Relaxed crystal structures

W32Mo32Ni (Cm), no spin, relaxed in r2SCAN:
{"group": "Cm", "cell": {"a": 12.749, "b": 17.87, "c": 11.032, "beta": 125.18}, "sites": [["W", "2a", 0, 0, 0], ["W", "2a", 0.0002, 0, 0.7529], ["W", "2a", 0.2508, 0, 0.2442], ["W", "2a", 0.2692, 0, 0.4835], ["W", "2a", 0.5035, 0, 0.7527], ["W", "2a", 0.5115, 0, 0.011], ["W", "2a", 0.7433, 0, 0.243], ["W", "2a", 0.7453, 0, 0.5012], ["W", "4b", 0.0004, 0.2499, 0.7492], ["W", "4b", 0.0003, 0.2499, 0.999], ["W", "4b", 0.1239, 0.1301, 0.4952], ["W", "4b", 0.1246, 0.1244, 0.7488], ["W", "4b", 0.1259, 0.3739, 0.5009], ["W", "4b", 0.1265, 0.3747, 0.7503], ["W", "4b", 0.2505, 0.25, 0.2496], ["W", "4b", 0.2506, 0.2499, 0.4997], ["W", "4b", 0.3743, 0.3743, 0.248], ["W", "4b", 0.3761, 0.375, 0.0008], ["W", "4b", 0.3765, 0.126, 0.2504], ["W", "4b", 0.3779, 0.1279, 0.0043], ["Mo", "2a", 0.0009, 0, 0.2502], ["Mo", "2a", 0.2511, 0, 0.0109], ["Mo", "2a", 0.2812, 0, 0.8118], ["Mo", "2a", 0.502, 0, 0.2529], ["Mo", "2a", 0.5066, 0, 0.5011], ["Mo", "2a", 0.7513, 0, 0.7516], ["Mo", "2a", 0.7515, 0, 0.9996], ["Mo", "2a", 0.9583, 0, 0.4789], ["Mo", "4b", 0.0003, 0.2497, 0.2491], ["Mo", "4b", 0.0006, 0.2498, 0.4996], ["Mo", "4b", 0.1249, 0.1258, 0.248], ["Mo", "4b", 0.1251, 0.1261, 0.9997], ["Mo", "4b", 0.1246, 0.3739, 0.2502], ["Mo", "4b", 0.1264, 0.3739, 0.0001], ["Mo", "4b", 0.2504, 0.2499, 0.9989], ["Mo", "4b", 0.2514, 0.2499, 0.7513], ["Mo", "4b", 0.3719, 0.3733, 0.4999], ["Mo", "4b", 0.3748, 0.3748, 0.7503], ["Mo", "4b", 0.3761, 0.1248, 0.7495], ["Mo", "4b", 0.3788, 0.1264, 0.4998], ["Ni", "2a", 0.1602, 0, 0.5802]]}

WMo (Fd-3m), relaxed in MS2:
{"group": "Fd-3m", "origin": 2, "cell": {"a": 6.289}, "sites": [["W", "8a", 0.125, 0.125, 0.125], ["Mo", "8b", 0.375, 0.375, 0.375]]}
